Relaxed structures: amorphous SiO2/HfO2 with an oxide layer of 75% Ba and 25% Te

Each slab has the added oxide between SiO2 below and HfO2 above. Learned potentials melted, quenched and relaxed it. DFT then relaxed only its middle, for up to 12 steps.

A slab (Ba6Hf24O106Si24Te2), relaxed in r2SCAN:
162
Lattice="10.5 0 0 0 10.5 0 0 0 30" pbc="T T F"
O 7.79 6.24 5.402
O 10.41 6.859 5.393
O 4.939 6.402 5.454
O 6.233 4.165 5.628
O 9.533 4.225 5.733
O 2.525 7.428 5.777
O 0.733 9.463 5.764
O 2.498 0.951 5.943
O 10.414 1.648 6.049
O 7.831 2.153 6.024
Si 6.339 5.727 5.958
Si 9.263 5.832 5.985
Si 0.988 7.881 6.113
O 5.089 1.95 6.186
Si 1.001 0.464 6.39
Si 6.422 2.822 6.495
Si 9.294 2.764 6.458
Si 3.802 6.824 6.57
Si 3.625 1.691 6.854
O 2.949 3.075 7.341
O 4.55 7.909 7.535
O 3.467 5.588 7.603
O 6.349 5.993 7.564
O 9.305 6.053 7.609
O 0.857 7.606 7.715
O 0.977 0.293 7.996
O 1.061 4.887 7.952
O 7.126 8.416 8.039
O 3.947 0.714 8.088
O 9.174 3.035 8.082
O 6.599 3.22 8.082
Si 2.572 4.368 8.215
Si 0.24 6.236 8.345
Si 5.906 7.375 8.27
O 9.079 9.995 8.728
O 6.504 0.295 8.833
Si 7.905 3.385 9.059
Si 7.565 9.588 9.058
Si 0.107 10.115 9.128
Si 4.912 0.333 9.331
O 3.011 4.145 9.729
O 7.901 4.862 9.715
O 0.332 6.428 9.93
O 5.808 7.127 9.863
O 4.505 9.479 9.992
O 7.824 2.375 10.345
O 4.666 1.584 10.366
O 0.692 9.854 10.518
O 7.516 9.028 10.587
Si 6.527 7.828 11.166
Si 3.115 4.588 11.296
Si 8.025 5.183 11.304
Si 0.4 5.784 11.438
O 1.54 4.692 11.711
O 9.565 4.951 11.664
O 3.814 5.949 11.672
O 7.565 6.654 11.702
Ba 3.164 8.481 11.696
Si 4.574 1.92 11.924
Si 7.521 2.471 11.979
O 3.858 3.366 12.098
O 7.223 4.102 12.214
O 0.573 7.126 12.349
O 5.618 8.137 12.423
O 6.079 1.902 12.514
O 3.746 0.833 12.829
O 8.66 1.77 12.793
Ba 10.45 0.167 12.916
Ba 5.253 5.883 13.814
Si 0.153 7.214 13.958
O 9.912 5.809 14.197
O 9.876 8.552 14.314
Si 3.141 0.851 14.373
O 2.519 9.791 14.373
O 1.976 1.956 14.5
O 1.67 7.211 14.657
O 7.484 5.846 15.346
O 8.885 3.66 15.47
Si 9.013 5.288 15.482
O 4.083 1.2 15.639
O 4.043 4.118 15.696
Te 10.014 1.945 15.789
O 4.049 7.838 15.752
Te 2.358 8.523 15.883
Ba 6.424 2.946 15.955
Ba 7.733 8.433 16.159
Hf 2.711 2.861 16.33
O 0.677 3.214 16.609
O 0.706 0.577 16.697
O 8.408 1.288 16.659
O 9.819 5.979 16.736
Ba 4.483 5.918 17.713
O 2.9 1.766 18.103
O 2.449 4.275 18.05
O 6.103 1.786 18.245
O 6.767 7.167 18.162
O 9.013 9.315 18.176
O 6.553 4.416 18.269
Hf 0.693 5.414 18.316
O 2.874 9.713 18.343
O 6.143 9.783 18.305
Hf 1.175 0.545 18.648
Hf 7.87 0.597 18.646
O 9.499 4.179 18.563
O 2.016 7.023 18.562
Hf 4.524 0.544 18.76
O 9.793 1.232 18.877
Hf 8.038 5.749 18.938
O 9.941 6.715 19.251
O 4.492 7.351 19.84
Hf 6.216 8.359 19.836
Hf 6.152 3.243 19.876
Hf 2.788 3.313 19.885
Hf 2.801 8.35 19.857
Hf 9.458 8.494 19.925
Hf 9.764 2.909 20.029
O 1.215 1.973 20.098
O 4.422 1.993 20.139
O 7.851 2.056 20.097
O 0.871 9.516 20.143
O 0.975 4.543 20.277
O 4.419 4.508 20.314
O 7.833 7.254 20.393
O 4.439 9.822 20.38
O 7.854 9.852 20.386
O 7.804 4.552 20.492
O 2.655 3.395 22.033
O 6.153 3.393 22.033
O 9.654 3.394 22.034
O 2.652 8.644 22.034
O 6.154 8.644 22.036
O 9.654 8.644 22.036
O 2.655 0.669 22.229
O 6.157 0.668 22.228
O 9.654 0.668 22.233
O 2.658 5.92 22.226
O 6.154 5.919 22.229
O 9.655 5.917 22.232
Hf 0.906 4.805 22.517
Hf 4.405 4.805 22.518
Hf 7.903 4.806 22.517
Hf 0.905 10.055 22.52
Hf 4.405 10.056 22.518
Hf 7.904 10.055 22.522
Hf 2.656 2.142 23.616
Hf 6.155 2.14 23.616
Hf 9.655 2.14 23.618
Hf 2.656 7.389 23.616
Hf 6.154 7.39 23.618
Hf 9.656 7.39 23.618
O 0.905 0.992 24.043
O 4.406 0.993 24.042
O 7.904 0.993 24.047
O 0.905 3.432 23.987
O 4.404 3.433 23.989
O 7.901 3.432 23.988
O 0.908 6.24 24.042
O 4.405 6.242 24.045
O 7.903 6.243 24.042
O 0.905 8.68 23.991
O 4.401 8.683 23.988
O 7.904 8.682 23.994

A slab (Ba6Hf24O106Si24Te2), relaxed in r2SCAN:
162
Lattice="10.5 0 0 0 10.5 0 0 0 30" pbc="T T F"
O 7.074 5.351 5.398
O 8.519 3.264 5.469
O 4.987 6.878 5.558
O 9.658 9.838 5.59
O 0.181 1.954 5.738
O 5.812 2.971 5.837
O 0.359 4.674 5.75
O 2.232 6.563 5.828
O 10.15 7.222 5.761
O 7.643 7.976 5.839
O 3.707 4.437 5.873
Si 6.57 6.749 6.049
Si 7.146 3.866 6.067
Si 9.993 3.36 6.161
Si 3.713 6.039 6.221
Si 0.732 6.16 6.33
Si 9.18 8.419 6.266
Si 0.029 0.477 6.389
O 3.584 1.677 6.481
Si 4.358 3.107 6.57
O 1.559 10.446 6.598
Si 2.772 0.63 7.44
O 6.54 6.491 7.637
O 7.267 3.893 7.691
O 9.779 0.637 7.834
O 9.819 3.483 7.772
O 3.912 6.239 7.825
O 9.44 8.628 7.885
O 0.684 6.24 7.96
O 3.672 9.899 8.041
O 4.418 3.445 8.141
Si 8.556 4.02 8.646
Si 5.299 6.483 8.649
O 2.139 1.494 8.668
Si 9.726 9.904 8.91
O 8.817 5.601 8.969
O 7.736 1.385 9.095
Si 10.298 6.166 9.306
O 5.138 7.968 9.285
Si 4.336 9.412 9.453
O 0.732 9.985 9.597
Si 4.692 3.767 9.677
O 5.394 5.266 9.769
O 5.593 10.461 9.892
Si 1.288 0.968 9.993
O 8.698 9.624 10.137
Si 6.489 1.236 10.171
O 8.521 3.488 10.19
O 0.589 5.087 10.233
O 10.045 7.444 10.246
O 5.683 2.639 10.283
O 10.296 1.647 10.386
Si 8.719 1.87 10.358
O 3.401 3.71 10.622
O 3.412 9.33 10.703
Si 8.765 8.176 10.978
O 7.408 7.363 11.07
O 2.198 1.407 11.262
O 7.59 1.36 11.458
Si 0.916 5.123 11.794
Si 2.775 2.825 11.861
O 1.943 6.323 12.177
O 1.455 3.684 12.292
Ba 5.106 8.368 12.262
Ba 7.273 5.049 12.351
O 9.269 8.494 12.493
O 10.049 5.318 12.705
O 3.736 2.677 13.127
O 4.028 5.522 13.531
Si 2.649 6.363 13.665
Si 8.719 8.144 13.979
O 7.212 7.642 14.062
O 5.206 10.262 14.068
Si 10.303 5.491 14.342
O 2.995 7.8 14.275
O 6.387 4.278 14.638
O 1.441 5.648 14.601
O 9.683 6.972 14.666
Hf 4.54 3.933 14.774
O 9.225 9.448 14.818
Te 3.712 0.436 14.885
O 9.729 4.326 15.21
O 4.104 2.094 15.71
Ba 5.272 7.668 15.842
Te 8.991 0.485 15.943
Ba 1.207 2.864 16.293
O 3.877 5.023 16.286
Ba 1.14 8.037 16.279
O 3.949 9.961 16.514
O 0.254 0.103 16.567
O 7.46 10.201 16.653
Ba 7.694 4.781 17.223
O 5.465 3.67 18.083
O 9.862 3.749 18.114
O 5.507 6.528 18.121
O 9.127 1.265 18.224
O 9.618 6.541 18.238
O 2.173 4 18.319
O 2.131 6.561 18.302
O 2.136 1.318 18.355
Hf 4.028 5.022 18.383
O 2.082 9.279 18.363
O 5.683 0.885 18.5
O 9.264 9.259 18.477
Hf 3.788 0.046 18.584
Hf 7.522 10.49 18.737
Hf 0.421 10.409 18.816
Hf 0.556 5.205 18.874
O 4.205 8.865 19.612
O 7.516 3.601 19.728
O 7.153 8.821 19.673
Hf 5.754 2.597 19.783
Hf 9.26 2.682 19.847
Hf 9.201 7.709 19.836
Hf 5.752 7.408 19.924
Hf 2.279 7.83 19.879
Hf 2.251 2.647 19.961
O 3.999 3.705 20.085
O 0.493 8.921 20.206
O 0.416 1.222 20.337
O 3.841 1.153 20.329
O 3.925 6.379 20.312
O 7.571 1.159 20.371
O 0.511 3.783 20.352
O 0.496 6.473 20.427
O 7.529 6.452 20.37
O 5.728 2.347 22.022
O 2.223 2.35 22.023
O 9.225 2.35 22.026
O 2.222 7.601 22.024
O 5.727 7.598 22.019
O 9.228 7.599 22.02
O 2.226 5.072 22.219
O 5.726 5.07 22.212
O 9.227 5.07 22.221
O 2.225 10.323 22.221
O 5.727 10.319 22.215
O 9.225 10.322 22.216
Hf 0.474 0.937 22.508
Hf 3.976 0.935 22.505
Hf 7.476 0.937 22.506
Hf 0.476 6.187 22.508
Hf 3.976 6.186 22.503
Hf 7.476 6.185 22.502
Hf 2.226 3.599 23.608
Hf 5.726 3.6 23.605
Hf 9.225 3.599 23.612
Hf 2.225 8.849 23.609
Hf 5.726 8.848 23.605
Hf 9.225 8.848 23.605
O 0.475 2.305 23.983
O 3.975 2.303 23.977
O 7.476 2.304 23.982
O 0.476 4.747 24.035
O 3.977 4.745 24.03
O 7.472 4.747 24.032
O 0.473 7.554 23.982
O 3.978 7.552 23.978
O 7.477 7.554 23.975
O 0.473 9.997 24.033
O 3.977 9.994 24.032
O 7.474 9.996 24.033

A slab (Ba6Hf24O106Si24Te2), relaxed in r2SCAN:
162
Lattice="10.5 0 0 0 10.5 0 0 0 30" pbc="T T F"
O 1.726 0.815 5.383
O 8.563 4.352 5.437
O 8.873 7.211 5.516
O 9.904 9.843 5.504
O 4.494 1.259 5.582
O 7.326 1.817 5.707
O 9.898 2.016 5.741
O 2.766 3.223 5.764
Si 0.227 0.651 6.045
O 5.592 3.574 5.988
O 6.58 5.995 6.045
Si 2.967 1.622 6.075
Si 8.563 2.838 6.122
Si 8.208 5.837 6.093
Si 5.797 2.002 6.25
O 1.761 5.754 6.269
Si 9.53 8.482 6.332
Si 2.728 4.519 6.718
Si 5.654 4.928 6.854
O 0.451 7.987 6.886
O 4.114 5.325 6.979
Si 1.43 6.865 7.42
O 8.553 8.902 7.545
O 0.432 0.506 7.661
O 2.876 1.287 7.669
O 8.455 3.114 7.736
O 8.64 5.703 7.663
O 5.712 1.647 7.821
O 2.188 3.916 8.133
O 2.737 7.598 8.05
O 6.353 4.644 8.3
Si 7.969 4.474 8.51
Si 1.719 0.686 8.644
O 0.811 6.047 8.672
Si 8.082 9.222 9.043
O 6.681 10.021 8.963
Si 5.981 0.981 9.255
O 1.962 9.736 9.288
Si 1.399 4.651 9.356
Si 2.743 8.355 9.492
O 9.095 10.41 9.63
O 1.939 1.694 9.867
O 6.635 2.217 10.051
O 8.242 4.297 10.071
O 7.999 8.069 10.146
O 4.236 8.552 10.058
O 0.477 3.623 10.248
O 4.773 0.56 10.278
O 2.533 5.127 10.428
O 1.921 7.629 10.709
Si 7.59 3.126 11.044
Si 9.248 0.548 11.112
Si 1.118 2.313 11.113
Si 4.74 9.663 11.142
O 8.669 1.991 11.438
O 0.29 0.89 11.5
Si 2.317 6.277 11.58
Si 7.658 8.579 11.68
O 6.194 9.237 11.7
Ba 4.476 3.786 11.949
O 8.712 9.815 12.05
O 6.853 3.707 12.287
O 1.934 2.741 12.399
O 3.644 6.365 12.41
O 3.762 9.808 12.412
O 0.977 6.027 12.475
O 7.882 7.316 12.591
Ba 0.754 8.944 12.883
O 3.96 1.481 13.954
Si 3.797 10.372 14.026
Si 0.547 5.706 14.069
O 9.42 5.782 14.096
Si 8.419 7.079 14.137
O 9.256 8.364 14.549
Hf 2.52 2.886 14.559
O 3.922 4.181 14.605
O 0.98 4.253 14.614
O 2.363 9.853 14.566
Ba 3.84 7.09 14.839
O 5.031 9.652 14.806
O 7.019 6.664 14.885
O 1.264 6.86 14.94
Ba 5.975 2.868 15.96
O 2.396 2.34 16.416
Ba 0.326 9.15 16.448
O 7.313 0.609 16.47
Te 6.497 6.479 16.801
Hf 5.668 9.902 16.819
O 10.085 1.305 16.883
O 7.806 5.149 17.01
O 4.569 0.981 17.137
O 7.345 8.121 17.075
O 4.076 8.64 17.288
Ba 0.975 4.698 17.355
Te 8.626 1.094 17.975
Hf 2.844 1.363 18.204
O 9.155 9.762 18.386
O 1.095 7.215 18.471
O 6.324 3.422 18.622
O 1.822 10.155 18.643
O 6.43 9.805 18.766
O 1.898 2.939 18.933
O 3.718 6.366 18.895
O 6.508 6.522 18.889
Hf 2.92 8.134 18.887
O 9.579 3.752 19.088
Hf 7.877 4.715 19.097
O 9.022 6.45 19.311
Hf 7.959 8.281 19.289
O 4.257 1.319 19.782
O 9.799 1.262 19.911
Hf 0.5 2.949 20.35
Hf 0.273 6.811 20.326
O 4.279 8.473 20.343
Hf 0.399 10.15 20.329
Hf 5.417 2.994 20.371
Hf 5.061 6.366 20.382
Hf 5.456 10.185 20.445
O 9.578 8.554 20.546
O 4.298 4.585 20.675
O 1.041 4.939 20.739
O 1.636 8.336 20.782
O 1.583 1.243 20.94
O 6.631 1.337 20.904
O 6.905 4.762 20.852
O 6.814 8.431 20.892
O 0.36 3.087 22.5
O 5.609 3.087 22.506
O 0.358 6.588 22.501
O 5.607 6.59 22.506
O 0.357 10.087 22.501
O 5.606 10.088 22.507
O 2.888 3.088 22.699
O 8.137 3.089 22.703
O 2.886 6.588 22.7
O 8.135 6.591 22.704
O 2.885 10.088 22.7
O 8.134 10.089 22.703
Hf 1.774 1.338 22.984
Hf 7.024 1.339 22.992
Hf 1.775 4.836 22.985
Hf 7.025 4.839 22.99
Hf 1.773 8.338 22.985
Hf 7.021 8.339 22.993
Hf 4.36 3.087 24.09
Hf 9.612 3.088 24.088
Hf 4.358 6.587 24.09
Hf 9.611 6.588 24.087
Hf 4.357 10.088 24.091
Hf 9.611 10.088 24.088
O 0.406 1.339 24.455
O 3.213 1.339 24.513
O 5.654 1.337 24.463
O 8.465 1.339 24.516
O 0.406 4.836 24.455
O 3.214 4.838 24.514
O 5.655 4.837 24.46
O 8.467 4.841 24.515
O 0.406 8.338 24.458
O 3.213 8.338 24.512
O 5.653 8.338 24.465
O 8.466 8.34 24.517

A slab (Ba6Hf24O106Si24Te2), relaxed in r2SCAN:
162
Lattice="10.5 0 0 0 10.5 0 0 0 30" pbc="T T F"
O 9.453 1.031 5.421
O 2.692 1.472 5.433
O 0.976 9.902 5.412
O 9.105 8.671 5.619
O 3.424 9.337 5.606
O 3.265 4.152 5.655
O 4.354 6.725 5.679
O 8.498 3.562 5.802
Si 9.963 10.041 5.932
Si 2.359 10.477 6.028
O 0.69 3.065 6.051
O 5.934 4.643 6.09
O 8.193 6.123 6.146
Si 9.647 2.476 6.215
Si 2.338 2.895 6.183
Si 4.397 5.188 6.294
Si 4.208 8.184 6.426
Si 7.524 4.675 6.53
O 5.645 8.907 6.704
Si 8.807 7.499 6.752
O 10.143 7.243 7.616
O 9.979 10.101 7.554
O 2.252 0.192 7.66
O 2.799 2.696 7.74
O 9.347 2.107 7.779
O 3.351 7.867 7.779
O 7.481 0.161 7.906
O 3.961 5.355 7.862
O 7.769 8.031 7.859
Si 6.704 9.219 7.889
O 7.533 4.379 8.117
Si 9.003 0.622 8.336
Si 2.952 1.328 8.604
Si 3.072 6.487 8.614
O 1.5 6.109 8.747
O 4.458 0.77 8.868
Si 0.049 6.731 9.056
O 5.877 9.128 9.295
O 9.359 5.755 9.534
Si 8.203 4.613 9.573
O 9.179 0.482 9.937
O 2.316 1.634 10.04
O 3.733 6.607 10.089
O 0.149 7.905 10.149
Si 4.872 10.243 10.063
O 8.972 3.351 10.216
O 3.579 4.03 10.609
O 7.043 5.037 10.623
O 3.542 9.418 10.582
O 1.054 3.683 10.941
Si 2.484 2.881 11.091
O 5.642 0.243 11.334
Si 10.05 3.404 11.428
Si 9.423 0.454 11.574
Ba 7.072 8.481 11.607
Te 3.591 5.652 11.741
Si 0.402 8.306 11.696
O 0.177 9.893 11.833
Si 3.403 8.719 12.039
O 10.002 1.916 12.092
O 1.925 7.986 12.123
Si 6.823 4.767 12.241
O 4.478 7.502 12.261
O 9.769 4.655 12.42
O 8.228 10.432 12.44
O 2.852 2.402 12.543
O 5.222 5.045 12.508
O 9.889 7.369 12.587
O 7.622 6.096 12.901
O 7.205 3.431 12.953
Si 9.254 5.964 13.24
O 3.582 9.742 13.268
Ba 5.241 1.756 13.5
Ba 1.258 1.522 14.455
O 9.515 5.862 14.777
Si 3.287 9.336 14.891
O 3.557 7.799 15.197
O 1.753 9.699 15.16
O 3.278 2.941 15.447
Ba 5.961 6.926 15.481
O 4.35 10.446 15.528
Ba 0.876 7.357 15.79
Ba 8.649 3.508 16.172
O 6.346 1.43 16.541
O 0.268 1.859 16.643
Si 5.505 0.063 16.686
O 6.633 5.039 16.717
O 1.618 5.074 16.672
O 6.288 9.14 16.701
Te 3.329 4.216 16.757
O 4.917 0.169 18.221
O 2.565 3.329 18.315
O 5.153 6.953 18.365
O 10.398 7.052 18.414
Hf 0.86 1.602 18.453
O 7.72 3.39 18.548
O 5.134 3.463 18.459
O 10.448 3.652 18.544
O 7.653 7.046 18.506
O 10.259 10.266 18.459
O 2.249 10.452 18.542
O 2.365 7.104 18.58
Hf 6.37 5.231 18.682
O 7.463 10.495 18.708
Hf 6.386 1.797 18.828
Hf 6.399 8.654 18.782
Hf 1.034 5.334 18.866
Hf 1.048 8.769 19.056
Hf 3.649 0.068 20.011
Hf 3.811 7.001 19.984
O 10.087 1.7 20.079
Hf 3.79 3.427 20.082
Hf 9.054 3.509 20.077
Hf 8.963 6.995 20.055
O 4.857 8.815 20.101
Hf 8.948 10.474 20.057
O 4.85 5.237 20.205
O 4.936 1.69 20.273
O 10.142 5.337 20.344
O 2.383 1.793 20.448
O 2.345 5.153 20.409
O 7.621 5.239 20.433
O 10.131 8.704 20.447
O 7.62 1.787 20.527
O 7.599 8.686 20.503
O 2.384 8.796 20.558
O 3.513 3.492 22.165
O 8.763 3.494 22.17
O 3.512 6.997 22.163
O 8.761 6.996 22.168
O 3.514 10.498 22.167
O 8.764 10.498 22.169
O 0.986 0.001 22.364
O 0.984 3.496 22.361
O 6.235 3.49 22.362
O 0.984 6.997 22.363
O 6.234 6.992 22.359
O 6.235 10.493 22.357
Hf 2.098 5.246 22.647
Hf 2.1 8.748 22.649
Hf 7.351 8.743 22.65
Hf 2.103 1.749 22.651
Hf 7.353 1.742 22.65
Hf 7.349 5.242 22.651
Hf 4.762 6.991 23.748
Hf 4.764 3.49 23.751
Hf 10.016 3.495 23.754
Hf 10.012 6.995 23.753
Hf 4.768 10.492 23.751
Hf 10.016 10.497 23.754
O 3.472 1.746 24.127
O 8.721 1.746 24.127
O 3.468 5.247 24.118
O 8.718 5.249 24.125
O 3.47 8.743 24.122
O 8.719 8.746 24.125
O 0.664 1.748 24.18
O 5.914 1.739 24.176
O 0.66 5.245 24.176
O 5.909 5.24 24.175
O 0.661 8.748 24.175
O 5.911 8.742 24.172

A slab (Ba6Hf24O106Si24Te2), relaxed in r2SCAN:
162
Lattice="10.5 0 0 0 10.5 0 0 0 30" pbc="T T F"
O 9.097 1.572 5.321
O 8.231 4.339 5.41
O 7.171 6.848 5.411
O 8.261 9.441 5.467
O 0.413 10.182 5.71
Si 9.341 0.075 5.972
Si 8.939 3.014 6.113
O 5.529 4.785 6.081
Si 7.1 5.345 6.091
Si 7.196 8.347 6.099
O 5.653 8.899 6.117
O 3.192 10.084 6.062
O 5.599 0.946 6.295
O 2.897 3.779 6.534
O 10.487 3.394 6.624
Si 4.717 10.113 6.682
Si 1.708 10.411 6.694
O 1.726 1.472 7.133
O 7.702 2.66 7.136
Si 4.393 4.19 7.14
Si 1.526 3.075 7.198
Si 6.295 1.896 7.434
O 9.164 0.213 7.59
O 7.702 8.119 7.628
O 7.541 5.536 7.651
O 5.116 2.912 7.836
O 1.435 9.415 7.95
O 4.487 10.1 8.291
O 4.138 5.215 8.373
O 6.744 0.899 8.625
Si 7.386 6.855 8.595
O 1.603 3.578 8.731
Si 8.28 0.438 8.91
O 5.848 6.997 9.094
Si 1.581 9.318 9.526
O 9.293 1.414 9.718
Si 4.938 5.7 9.664
O 2.475 7.989 9.733
Si 4.188 0.177 9.832
O 8.528 7.073 9.757
O 8.079 9.646 9.838
O 2.518 0.104 10.009
Si 1.114 4.007 10.238
O 1.204 5.658 10.18
O 0.117 9.021 10.154
O 4.806 1.67 10.299
O 5.638 4.383 10.306
O 9.973 3.771 10.491
Si 9.052 8.514 10.469
Si 2.327 6.698 10.647
Si 9.005 2.515 10.846
O 7.396 2.677 10.761
O 3.829 6.096 10.775
Si 5.789 2.865 10.93
O 4.716 9.604 10.924
O 1.998 3.421 11.414
O 8.89 8.404 12.028
O 1.858 7.128 12.149
O 9.401 1.947 12.338
O 5.54 2.933 12.536
Si 4.487 9.403 12.533
O 4.32 7.789 12.943
O 2.793 9.589 12.91
Ba 9.755 6.258 13.098
Ba 1.627 1.52 13.168
Si 2.704 7.976 13.299
O 5.433 10.259 13.409
O 7.995 3.747 13.552
Ba 3.397 4.848 13.598
Si 9.369 2.869 13.782
O 0.106 3.85 13.815
Si 6.403 3.386 13.906
Ba 7.844 10.087 13.865
O 5.739 4.738 14.394
O 2.193 7.334 14.627
O 9.412 1.695 14.895
O 9.151 7.868 14.854
O 6.521 2.186 14.96
O 2.814 2.875 15.033
O 1.306 0.948 16.128
O 6.92 8.112 16.1
Si 8.603 8.239 16.312
Te 3.18 1.689 16.444
O 9.103 9.775 16.637
Ba 6.755 5.421 16.724
O 6.301 10.466 16.838
Hf 9.964 1.041 16.863
Hf 6.47 1.841 17.009
O 4.81 3.071 16.973
Te 5.235 8.709 16.978
O 4.655 6.823 17.052
Ba 1.671 6.877 17.073
O 8.98 7.114 17.382
O 8.41 2.404 17.454
O 2.646 2.325 18.114
O 0.062 1.627 18.718
O 3.093 8.254 18.695
O 5.879 8.315 18.733
O 5.712 1.794 18.902
O 0.301 4.994 18.866
O 3.05 5.104 18.867
O 5.577 4.987 18.975
O 8.264 4.995 18.984
O 0.408 8.165 18.965
Hf 9.481 3.347 19.243
Hf 4.223 3.35 19.154
Hf 4.221 6.731 19.32
Hf 9.575 6.681 19.351
O 7.868 10.3 20.062
O 2.68 10.47 20.084
Hf 1.42 1.371 20.424
Hf 1.738 8.698 20.359
O 7.962 3.019 20.484
O 2.701 3.14 20.521
Hf 1.658 4.989 20.499
Hf 6.853 4.975 20.51
O 7.962 7.022 20.463
Hf 6.805 8.715 20.542
Hf 6.724 1.346 20.562
O 2.716 6.783 20.73
O 0.158 3.296 20.9
O 5.44 3.336 20.949
O 5.493 6.74 20.94
O 0.163 6.5 21.015
O 0.331 10.241 21.003
O 5.498 10.231 21.035
O 1.398 1.488 22.61
O 6.65 1.496 22.617
O 1.4 4.992 22.611
O 6.65 4.986 22.617
O 1.4 8.49 22.615
O 6.649 8.49 22.616
O 4.122 1.491 22.806
O 9.371 1.489 22.805
O 4.122 4.989 22.809
O 9.373 4.991 22.808
O 4.123 8.489 22.81
O 9.371 8.491 22.809
Hf 5.24 3.24 23.102
Hf 10.487 3.24 23.092
Hf 5.237 6.739 23.099
Hf 10.488 6.741 23.098
Hf 5.237 10.241 23.097
Hf 10.487 10.24 23.096
Hf 2.651 1.488 24.195
Hf 7.903 1.49 24.2
Hf 2.65 4.988 24.198
Hf 7.903 4.989 24.201
Hf 2.651 8.489 24.199
Hf 7.902 8.489 24.2
O 1.357 3.241 24.565
O 3.798 3.237 24.624
O 6.607 3.243 24.579
O 9.051 3.239 24.621
O 1.357 6.74 24.573
O 3.798 6.738 24.624
O 6.607 6.741 24.572
O 9.049 6.74 24.623
O 1.357 10.244 24.57
O 3.797 10.239 24.621
O 6.607 10.243 24.57
O 9.049 10.24 24.623

A slab (Ba6Hf24O106Si24Te2), relaxed in r2SCAN:
162
Lattice="10.5 0 0 0 10.5 0 0 0 30" pbc="T T F"
O 8.393 4.509 5.305
O 8.244 7.063 5.295
O 7.973 9.884 5.38
O 0.347 5.81 5.516
O 7.394 2.097 5.647
O 5.726 4.216 5.78
O 3.001 4.612 5.809
Si 9.213 5.822 5.831
O 9.852 1.128 5.983
Si 7.237 3.66 6.084
Si 8.273 8.459 6.137
Si 8.248 0.815 6.156
O 0.649 3.451 6.227
Si 1.443 4.853 6.32
O 4.195 2.248 6.416
Si 4.308 3.884 6.503
O 9.821 8.393 6.573
Si 0.405 1.994 6.864
O 1.873 1.411 7.114
O 1.326 9.439 7.383
Si 3.43 1.327 7.504
O 9.158 5.789 7.458
O 7.431 8.527 7.552
O 3.8 10.243 7.608
O 7.784 0.582 7.71
O 7.485 3.846 7.697
O 1.698 5.361 7.85
Si 0.031 8.687 7.976
O 4.382 4.26 8.107
O 3.086 7.684 8.171
Si 2.68 9.255 8.231
O 10.147 2.132 8.259
Si 8.338 4.94 8.555
Si 7.905 9.722 8.59
Si 1.965 6.646 8.789
O 0.535 7.417 8.846
O 9.495 9.501 8.92
O 3.798 1.893 8.976
O 9.503 4.27 9.448
Si 4.506 3.295 9.482
Si 9.836 2.717 9.693
O 7.545 5.806 9.68
O 2.298 9.573 9.796
O 7.059 9.992 9.9
O 6.048 2.832 10.005
O 8.527 1.925 10.202
O 1.873 6.143 10.363
O 5.704 7.981 10.622
O 0.482 2.664 10.819
O 3.888 3.944 10.77
Si 7.296 2.597 10.989
Si 7.996 5.584 11.242
Si 6.433 9.312 11.218
Si 1.602 9.476 11.265
O 0.553 0.171 11.528
O 9.55 6.111 11.524
Si 0.695 6.541 11.473
O 0.693 8.154 11.497
O 7.892 4.002 11.618
Te 4.949 6.65 11.835
O 5.225 10.24 11.804
Si 0.532 1.687 12.12
O 6.807 6.163 12.236
O 7.04 1.687 12.321
O 7.585 8.967 12.285
O 2.755 9.483 12.375
Ba 4.069 2.772 12.948
O 1.249 5.934 12.867
O 9.639 1.865 12.998
Si 4.26 9.622 12.985
O 1.725 1.979 13.106
O 4.802 8.044 13.165
O 3.933 5.543 13.349
Si 8.117 1.569 13.58
Te 8.902 8.82 13.81
Si 2.48 5.868 14.002
O 4.29 0.042 14.266
O 8.219 0.09 14.298
Ba 9.471 4.729 14.524
O 8.018 7.378 14.591
O 7.758 2.66 14.666
O 2.07 4.573 14.887
O 2.338 7.23 14.868
Ba 0.757 1.085 15.442
O 10.156 8.96 15.615
O 5.409 6.201 16.267
O 8.091 5.268 16.416
Hf 1.362 8.039 16.429
O 7.457 9.068 16.514
O 0.096 3.279 16.586
Hf 7.201 6.967 16.581
Ba 4.787 9.717 16.701
Ba 6.402 3.288 16.795
O 0.454 6.156 16.788
O 2.099 9.84 16.8
Hf 1.641 4.47 16.899
O 3.561 4.312 17.564
O 9.836 0.719 17.741
Hf 8.978 9.423 17.668
O 2.787 7.184 18.009
Hf 4.57 6.021 18.088
O 5.552 1.059 18.198
O 5.791 7.778 18.234
O 0.279 8.433 18.179
O 1.558 1.827 18.283
O 8.422 7.385 18.421
Hf 10.066 2.788 18.737
Hf 10.229 6.263 18.733
Hf 1.294 10.414 18.706
O 0.958 4.565 18.783
O 6.217 5.04 18.79
O 7.956 2.407 19.224
O 9.01 4.753 19.219
O 7.846 9.9 19.296
O 2.884 9.587 19.573
Hf 6.5 0.935 19.833
Hf 6.876 8.171 19.814
Ba 2.904 3.113 19.935
O 4.32 6.494 20.136
Hf 2.77 7.716 20.069
Hf 7.271 4.113 20.177
O 0.098 10.106 20.233
O 5.633 2.773 20.393
O 0.926 6.808 20.383
O 0.183 2.575 20.536
O 5.749 9.574 20.734
O 6.88 6.943 21.404
O 9.149 8.044 21.642
O 8.595 4.048 21.811
O 3.556 4.479 21.978
O 3.574 1.099 22.138
O 6.187 1.097 22.087
O 8.894 1.201 22.116
O 6.085 4.544 22.097
O 3.624 7.949 22.102
Hf 9.982 10.009 22.052
O 0.802 4.571 22.321
Hf 0.133 6.568 22.304
Hf 5.064 2.825 22.474
Hf 5.17 6.359 22.504
O 0.874 0.912 22.646
Hf 10.232 2.769 22.581
Hf 4.971 10.038 22.817
O 0.896 8.516 22.851
Hf 7.745 7.78 23.175
O 5.769 8.307 23.306
Hf 7.656 4.472 23.499
O 9.049 6.205 23.512
Hf 2.35 4.574 23.623
O 8.484 9.68 23.614
Hf 7.524 1.159 23.652
Hf 2.449 1.295 23.785
Hf 2.59 7.921 23.761
O 3.697 2.895 24.014
O 6.418 2.911 23.982
O 6.619 6.146 24.001
O 3.775 6.187 24.023
O 8.893 2.828 24.134
O 1.321 6.33 24.065
O 1.219 2.904 24.186
O 3.151 9.876 24.209
O 5.908 0.215 24.392
